Relaxed crystal structures

Nb9Mn2Ge8 (Pnma), relaxed in r2SCAN:
{"group": "Pnma", "cell": {"a": 13.995, "b": 5.294, "c": 16.834}, "sites": [["Nb", "4c", 0.051, 0.25, 0.0938], ["Nb", "4c", 0.1292, 0.25, 0.542], ["Nb", "4c", 0.2474, 0.25, 0.9712], ["Nb", "4c", 0.377, 0.25, 0.4958], ["Nb", "4c", 0.4314, 0.25, 0.6959], ["Nb", "8d", 0.0601, 0.4996, 0.38], ["Nb", "8d", 0.1341, 0.5034, 0.824], ["Mn", "4c", 0.1937, 0.25, 0.2483], ["Mn", "4c", 0.365, 0.25, 0.1595], ["Ge", "4c", 0.0116, 0.25, 0.2461], ["Ge", "4c", 0.0482, 0.25, 0.939], ["Ge", "4c", 0.0833, 0.25, 0.695], ["Ge", "4c", 0.2258, 0.25, 0.4033], ["Ge", "4c", 0.2957, 0.25, 0.8064], ["Ge", "4c", 0.44, 0.25, 0.0195], ["Ge", "8d", 0.2186, 0.5048, 0.1161]]}

La6CoIn2 (C2/m), relaxed in r2SCAN:
{"group": "C2/m", "cell": {"a": 12.743, "b": 7.432, "c": 7.43, "beta": 125.54}, "sites": [["La", "4i", 0.24, 0, 0.2296], ["La", "8j", 0.0056, 0.2574, 0.2628], ["Co", "2a", 0, 0, 0], ["In", "4i", 0.2499, 0, 0.7489]]}

La6CoIn2 (P-62m), relaxed in r2SCAN:
{"group": "P-62m", "cell": {"a": 9.058, "c": 3.895}, "sites": [["La", "3g", 0.2248, 0, 0.5], ["La", "3f", 0.5985, 0, 0], ["Co", "1a", 0, 0, 0], ["In", "2d", "1/3", "2/3", 0.5]]}
